Relaxed structures from a DFT study of these cases:
- MoCl5 adsorbed on bare Rh(111)
- the reaction MoCl5 → MoCl4* + Cl* on bare Rh(111)

They can include metastable forms and reference structures, such as a clean host or a free molecule. Learned potentials proposed many of the starting structures, and made any amorphous part.

A slab (Cl5MoRh64, net moment 3.4 μB), relaxed in r2SCAN+rVV10 with the first 32 atoms held:
70
Lattice="10.7142 0 0 -5.3571 9.2788 0 0 0 25" pbc="T T F"
Rh 0 1.546 6
Rh 2.679 1.546 6
Rh 5.357 1.546 6
Rh 8.036 1.546 6
Rh -1.339 3.866 6
Rh 1.339 3.866 6
Rh 4.018 3.866 6
Rh 6.696 3.866 6
Rh -2.679 6.186 6
Rh 0 6.186 6
Rh 2.679 6.186 6
Rh 5.357 6.186 6
Rh -4.018 8.506 6
Rh -1.339 8.506 6
Rh 1.339 8.506 6
Rh 4.018 8.506 6
Rh 1.339 0.773 8.187
Rh 4.018 0.773 8.187
Rh 6.696 0.773 8.187
Rh 9.375 0.773 8.187
Rh 0 3.093 8.187
Rh 2.679 3.093 8.187
Rh 5.357 3.093 8.187
Rh 8.036 3.093 8.187
Rh -1.339 5.413 8.187
Rh 1.339 5.413 8.187
Rh 4.018 5.413 8.187
Rh 6.696 5.413 8.187
Rh -2.679 7.732 8.187
Rh 0 7.732 8.187
Rh 2.679 7.732 8.187
Rh 5.357 7.732 8.187
Rh 2.683 0.003 10.344
Rh 5.352 0.005 10.332
Rh 8.035 0 10.327
Rh -1.332 2.32 10.332
Rh 1.35 2.314 10.336
Rh 6.689 2.321 10.332
Rh -0.005 4.642 10.312
Rh 2.689 4.633 10.336
Rh 5.356 4.634 10.344
Rh -4.014 6.957 10.342
Rh 1.343 6.953 10.332
Rh 0.005 0.017 10.359
Rh 4.001 2.329 10.389
Rh -2.659 4.624 10.371
Rh -1.316 6.95 10.372
Rh 4.006 6.947 10.359
Rh 1.338 3.867 12.424
Rh -0.038 1.501 12.526
Rh 5.378 1.534 12.489
Rh 8.009 1.534 12.48
Rh -1.345 3.853 12.544
Rh 6.702 3.868 12.489
Rh -2.673 6.182 12.503
Rh 0.008 6.197 12.543
Rh 2.699 6.241 12.526
Rh 5.378 6.196 12.489
Rh -4.016 8.483 12.489
Rh -1.338 8.5 12.489
Rh 1.337 8.535 12.48
Rh 4.024 8.502 12.484
Rh 2.679 1.521 12.656
Rh 4.04 3.878 12.656
Cl -0.369 2.744 14.593
Cl 1.457 5.906 14.593
Mo 2.127 3.411 14.682
Cl 2.708 1.103 14.977
Cl 4.417 4.061 14.977
Cl 1.691 3.662 16.955

A slab (Cl5MoRh64, net moment 3 μB), relaxed in r2SCAN+rVV10 with the first 32 atoms held:
70
Lattice="10.7142 0 0 -5.3571 9.2788 0 0 0 25" pbc="T T F"
Rh 0 1.546 6
Rh 2.679 1.546 6
Rh 5.357 1.546 6
Rh 8.036 1.546 6
Rh -1.339 3.866 6
Rh 1.339 3.866 6
Rh 4.018 3.866 6
Rh 6.696 3.866 6
Rh -2.679 6.186 6
Rh 0 6.186 6
Rh 2.679 6.186 6
Rh 5.357 6.186 6
Rh -4.018 8.506 6
Rh -1.339 8.506 6
Rh 1.339 8.506 6
Rh 4.018 8.506 6
Rh 1.339 0.773 8.187
Rh 4.018 0.773 8.187
Rh 6.696 0.773 8.187
Rh 9.375 0.773 8.187
Rh 0 3.093 8.187
Rh 2.679 3.093 8.187
Rh 5.357 3.093 8.187
Rh 8.036 3.093 8.187
Rh -1.339 5.413 8.187
Rh 1.339 5.413 8.187
Rh 4.018 5.413 8.187
Rh 6.696 5.413 8.187
Rh -2.679 7.732 8.187
Rh 0 7.732 8.187
Rh 2.679 7.732 8.187
Rh 5.357 7.732 8.187
Rh -0.002 0.011 10.337
Rh 2.687 0.007 10.343
Rh 5.356 0 10.335
Rh 8.033 0.001 10.341
Rh 1.331 2.319 10.311
Rh 6.695 2.32 10.335
Rh -2.669 4.634 10.348
Rh 2.675 4.647 10.311
Rh 5.354 4.628 10.343
Rh -4.017 6.958 10.334
Rh -1.33 6.953 10.348
Rh 4.008 6.956 10.337
Rh -1.328 2.324 10.373
Rh 4.001 2.329 10.389
Rh -0.019 4.65 10.367
Rh 1.341 6.947 10.373
Rh 1.36 3.854 12.436
Rh -0.006 1.519 12.527
Rh 5.354 1.548 12.5
Rh 8.015 1.53 12.492
Rh 6.683 3.868 12.487
Rh -2.699 6.198 12.486
Rh 2.7 6.204 12.527
Rh 5.384 6.201 12.477
Rh -4.018 8.475 12.477
Rh -1.348 8.516 12.487
Rh 1.343 8.531 12.493
Rh 4.018 8.506 12.486
Rh 2.666 1.552 12.554
Rh -1.372 3.851 12.635
Rh 4.007 3.874 12.553
Rh -0.004 6.221 12.635
Cl 1.223 1.763 14.62
Cl 3.1 5.022 14.621
Mo 0.595 4.296 14.674
Cl -1.701 3.669 14.968
Cl -0.012 6.597 14.968
Cl 1.04 4.04 16.942

A slab (Cl5MoRh64, net moment 3 μB), relaxed in r2SCAN+rVV10 with the first 32 atoms held:
70
Lattice="10.7142 0 0 -5.3571 9.2788 0 0 0 25" pbc="T T F"
Rh 0 1.546 6
Rh 2.679 1.546 6
Rh 5.357 1.546 6
Rh 8.036 1.546 6
Rh -1.339 3.866 6
Rh 1.339 3.866 6
Rh 4.018 3.866 6
Rh 6.696 3.866 6
Rh -2.679 6.186 6
Rh 0 6.186 6
Rh 2.679 6.186 6
Rh 5.357 6.186 6
Rh -4.018 8.506 6
Rh -1.339 8.506 6
Rh 1.339 8.506 6
Rh 4.018 8.506 6
Rh 1.339 0.773 8.187
Rh 4.018 0.773 8.187
Rh 6.696 0.773 8.187
Rh 9.375 0.773 8.187
Rh 0 3.093 8.187
Rh 2.679 3.093 8.187
Rh 5.357 3.093 8.187
Rh 8.036 3.093 8.187
Rh -1.339 5.413 8.187
Rh 1.339 5.413 8.187
Rh 4.018 5.413 8.187
Rh 6.696 5.413 8.187
Rh -2.679 7.732 8.187
Rh 0 7.732 8.187
Rh 2.679 7.732 8.187
Rh 5.357 7.732 8.187
Rh 8.035 -0.001 10.333
Rh -1.337 2.33 10.336
Rh 1.342 2.321 10.341
Rh 4.019 2.32 10.335
Rh 6.688 2.327 10.342
Rh -2.67 4.639 10.311
Rh 2.68 4.641 10.335
Rh 4.02 6.949 10.343
Rh -4.014 6.966 10.311
Rh 1.33 6.954 10.348
Rh -5.347 9.275 10.336
Rh -0.009 9.273 10.348
Rh -0.011 4.644 10.373
Rh 5.374 4.649 10.39
Rh -1.321 6.969 10.368
Rh -2.68 9.267 10.373
Rh -2.7 6.173 12.438
Rh 0 1.547 12.486
Rh 8.036 1.516 12.477
Rh 2.674 1.572 12.493
Rh 5.366 1.557 12.487
Rh -1.333 3.839 12.526
Rh 1.36 3.849 12.493
Rh 4.02 3.867 12.5
Rh 2.692 6.188 12.487
Rh -4.038 8.524 12.526
Rh 1.36 8.517 12.486
Rh 3.991 8.521 12.477
Rh 6.709 3.872 12.553
Rh 0.032 6.172 12.634
Rh 5.368 6.194 12.553
Rh -1.336 8.541 12.634
Cl 8.157 4.082 14.622
Cl 6.276 7.343 14.622
Mo -1.933 6.615 14.675
Cl 0.363 5.99 14.968
Cl -1.325 8.916 14.968
Cl -2.377 6.358 16.942

A slab (Cl5MoRh64, net moment 3.4 μB), relaxed in r2SCAN+rVV10 with the first 32 atoms held:
70
Lattice="10.7142 0 0 -5.3571 9.2788 0 0 0 25" pbc="T T F"
Rh 0 1.546 6
Rh 2.679 1.546 6
Rh 5.357 1.546 6
Rh 8.036 1.546 6
Rh -1.339 3.866 6
Rh 1.339 3.866 6
Rh 4.018 3.866 6
Rh 6.696 3.866 6
Rh -2.679 6.186 6
Rh 0 6.186 6
Rh 2.679 6.186 6
Rh 5.357 6.186 6
Rh -4.018 8.506 6
Rh -1.339 8.506 6
Rh 1.339 8.506 6
Rh 4.018 8.506 6
Rh 1.339 0.773 8.187
Rh 4.018 0.773 8.187
Rh 6.696 0.773 8.187
Rh 9.375 0.773 8.187
Rh 0 3.093 8.187
Rh 2.679 3.093 8.187
Rh 5.357 3.093 8.187
Rh 8.036 3.093 8.187
Rh -1.339 5.413 8.187
Rh 1.339 5.413 8.187
Rh 4.018 5.413 8.187
Rh 6.696 5.413 8.187
Rh -2.679 7.732 8.187
Rh 0 7.732 8.187
Rh 2.679 7.732 8.187
Rh 5.357 7.732 8.187
Rh 2.673 0.002 10.344
Rh 5.357 0.005 10.342
Rh 8.041 0.002 10.344
Rh 1.337 2.313 10.332
Rh 9.377 2.313 10.332
Rh -2.682 4.646 10.332
Rh 0 4.639 10.327
Rh 2.682 4.646 10.331
Rh 5.358 4.634 10.311
Rh -4.018 6.971 10.336
Rh 4.018 6.971 10.337
Rh 4.014 2.345 10.371
Rh 6.7 2.345 10.372
Rh -1.356 6.955 10.359
Rh 1.356 6.955 10.359
Rh 5.357 9.259 10.389
Rh 5.357 6.184 12.424
Rh 0 1.571 12.489
Rh 2.683 1.55 12.489
Rh 5.357 1.553 12.503
Rh 8.031 1.55 12.489
Rh -1.315 3.849 12.48
Rh 1.315 3.849 12.481
Rh 4.003 3.868 12.543
Rh 6.711 3.868 12.544
Rh -2.621 6.176 12.526
Rh 0 6.194 12.485
Rh 2.62 6.176 12.526
Rh -1.32 8.518 12.489
Rh 1.321 8.518 12.489
Rh -3.996 8.52 12.656
Rh 3.996 8.519 12.655
Cl 3.532 5.268 14.593
Cl 7.184 5.266 14.594
Mo 5.358 7.093 14.683
Cl -3.647 8.751 14.977
Cl 3.652 8.753 14.978
Cl 5.358 6.592 16.956

A slab (Cl5MoRh64, net moment 3 μB), relaxed in r2SCAN+rVV10 with the first 32 atoms held:
70
Lattice="10.7142 0 0 -5.3571 9.2788 0 0 0 25" pbc="T T F"
Rh 0 1.546 6
Rh 2.679 1.546 6
Rh 5.357 1.546 6
Rh 8.036 1.546 6
Rh -1.339 3.866 6
Rh 1.339 3.866 6
Rh 4.018 3.866 6
Rh 6.696 3.866 6
Rh -2.679 6.186 6
Rh 0 6.186 6
Rh 2.679 6.186 6
Rh 5.357 6.186 6
Rh -4.018 8.506 6
Rh -1.339 8.506 6
Rh 1.339 8.506 6
Rh 4.018 8.506 6
Rh 1.339 0.773 8.187
Rh 4.018 0.773 8.187
Rh 6.696 0.773 8.187
Rh 9.375 0.773 8.187
Rh 0 3.093 8.187
Rh 2.679 3.093 8.187
Rh 5.357 3.093 8.187
Rh 8.036 3.093 8.187
Rh -1.339 5.413 8.187
Rh 1.339 5.413 8.187
Rh 4.018 5.413 8.187
Rh 6.696 5.413 8.187
Rh -2.679 7.732 8.187
Rh 0 7.732 8.187
Rh 2.679 7.732 8.187
Rh 5.357 7.732 8.187
Rh 1.34 2.321 10.333
Rh 4.028 2.323 10.342
Rh 9.364 2.323 10.342
Rh -2.678 4.638 10.335
Rh 5.356 4.638 10.335
Rh 0 4.65 10.348
Rh 2.678 4.651 10.348
Rh 6.696 6.956 10.341
Rh -2.67 9.272 10.336
Rh -0.004 9.271 10.311
Rh 2.683 9.272 10.311
Rh 5.349 9.272 10.336
Rh 6.697 2.301 10.389
Rh 1.339 6.938 10.368
Rh -1.33 6.966 10.373
Rh 4.009 6.967 10.374
Rh 1.34 8.53 12.436
Rh 0.026 1.562 12.477
Rh 2.652 1.562 12.477
Rh 1.339 3.842 12.486
Rh -1.344 3.853 12.487
Rh 4.023 3.853 12.487
Rh 6.697 3.864 12.5
Rh -2.703 6.177 12.493
Rh 5.382 6.177 12.493
Rh -4.018 8.505 12.486
Rh -1.366 8.514 12.527
Rh 4.044 8.514 12.527
Rh 5.356 1.533 12.553
Rh 8.037 1.534 12.552
Rh -0.029 6.165 12.635
Rh 2.708 6.164 12.635
Cl 4.818 0.173 14.621
Cl 8.579 0.174 14.622
Mo 1.341 7.644 14.675
Cl -0.349 5.969 14.968
Cl 3.031 5.968 14.968
Cl 1.341 8.155 16.942

A slab (Cl5MoRh64, net moment 3 μB), relaxed in r2SCAN+rVV10 with the first 32 atoms held:
70
Lattice="10.7142 0 0 -5.3571 9.2788 0 0 0 25" pbc="T T F"
Rh 0 1.546 6
Rh 2.679 1.546 6
Rh 5.357 1.546 6
Rh 8.036 1.546 6
Rh -1.339 3.866 6
Rh 1.339 3.866 6
Rh 4.018 3.866 6
Rh 6.696 3.866 6
Rh -2.679 6.186 6
Rh 0 6.186 6
Rh 2.679 6.186 6
Rh 5.357 6.186 6
Rh -4.018 8.506 6
Rh -1.339 8.506 6
Rh 1.339 8.506 6
Rh 4.018 8.506 6
Rh 1.339 0.773 8.187
Rh 4.018 0.773 8.187
Rh 6.696 0.773 8.187
Rh 9.375 0.773 8.187
Rh 0 3.093 8.187
Rh 2.679 3.093 8.187
Rh 5.357 3.093 8.187
Rh 8.036 3.093 8.187
Rh -1.339 5.413 8.187
Rh 1.339 5.413 8.187
Rh 4.018 5.413 8.187
Rh 6.696 5.413 8.187
Rh -2.679 7.732 8.187
Rh 0 7.732 8.187
Rh 2.679 7.732 8.187
Rh 5.357 7.732 8.187
Rh 2.68 0.011 10.336
Rh 5.36 0.001 10.341
Rh 8.037 0 10.335
Rh 10.706 0.007 10.342
Rh 1.348 2.32 10.311
Rh 6.698 2.32 10.335
Rh 0.004 4.647 10.311
Rh 5.348 4.634 10.348
Rh 8.038 4.628 10.342
Rh -1.33 6.956 10.336
Rh 4.008 6.953 10.349
Rh 6.695 6.958 10.334
Rh -1.323 2.329 10.389
Rh 4.007 2.324 10.373
Rh 2.697 4.65 10.367
Rh 1.337 6.947 10.373
Rh 1.317 3.854 12.437
Rh 2.685 1.519 12.526
Rh 5.377 1.53 12.493
Rh 8.038 1.548 12.5
Rh 6.71 3.868 12.487
Rh -2.705 6.202 12.477
Rh -0.02 6.204 12.527
Rh 5.378 6.198 12.486
Rh -4.018 8.475 12.477
Rh -1.339 8.506 12.486
Rh 1.335 8.531 12.493
Rh 4.027 8.517 12.488
Rh 0.013 1.553 12.552
Rh -1.329 3.874 12.552
Rh 4.05 3.851 12.634
Rh 2.683 6.222 12.635
Cl 1.459 1.766 14.622
Cl -0.423 5.022 14.622
Mo 2.083 4.299 14.675
Cl 4.379 3.675 14.968
Cl 2.689 6.6 14.968
Cl 1.638 4.044 16.942

A slab (Cl5MoRh64, net moment 3.4 μB), relaxed in r2SCAN+rVV10 with the first 32 atoms held:
70
Lattice="10.7142 0 0 -5.3571 9.2788 0 0 0 25" pbc="T T F"
Rh 0 1.546 6
Rh 2.679 1.546 6
Rh 5.357 1.546 6
Rh 8.036 1.546 6
Rh -1.339 3.866 6
Rh 1.339 3.866 6
Rh 4.018 3.866 6
Rh 6.696 3.866 6
Rh -2.679 6.186 6
Rh 0 6.186 6
Rh 2.679 6.186 6
Rh 5.357 6.186 6
Rh -4.018 8.506 6
Rh -1.339 8.506 6
Rh 1.339 8.506 6
Rh 4.018 8.506 6
Rh 1.339 0.773 8.187
Rh 4.018 0.773 8.187
Rh 6.696 0.773 8.187
Rh 9.375 0.773 8.187
Rh 0 3.093 8.187
Rh 2.679 3.093 8.187
Rh 5.357 3.093 8.187
Rh 8.036 3.093 8.187
Rh -1.339 5.413 8.187
Rh 1.339 5.413 8.187
Rh 4.018 5.413 8.187
Rh 6.696 5.413 8.187
Rh -2.679 7.732 8.187
Rh 0 7.732 8.187
Rh 2.679 7.732 8.187
Rh 5.357 7.732 8.187
Rh -1.326 2.329 10.343
Rh 1.34 2.317 10.336
Rh 6.703 2.327 10.316
Rh -2.674 4.64 10.342
Rh 2.679 4.634 10.333
Rh 5.365 4.635 10.33
Rh -4.018 6.966 10.336
Rh -1.338 6.961 10.328
Rh 1.335 6.956 10.326
Rh 2.669 9.263 10.34
Rh 5.365 0.008 10.351
Rh 10.701 0.012 10.38
Rh 4.039 2.304 10.369
Rh -0.012 4.642 10.388
Rh 4.016 6.973 10.35
Rh -2.664 9.274 10.362
Rh 8.015 1.539 12.437
Rh 2.698 1.556 12.49
Rh 1.372 3.866 12.489
Rh 4.019 3.872 12.492
Rh 6.672 3.904 12.476
Rh 2.705 6.15 12.482
Rh -2.712 6.198 12.481
Rh 0.013 6.156 12.509
Rh 5.357 6.182 12.488
Rh -4.007 8.492 12.492
Rh -1.371 8.531 12.528
Rh 1.35 8.491 12.487
Rh 0.045 1.54 12.617
Rh 5.4 1.593 12.613
Rh -1.336 3.913 12.61
Rh 4.026 8.461 12.592
Cl -0.048 7.672 14.369
Mo 8.785 1.729 14.563
Cl 6.326 1.786 14.941
Cl 0.476 1.719 14.956
Cl -1.826 4.083 14.996
Cl 3.543 8.641 14.998
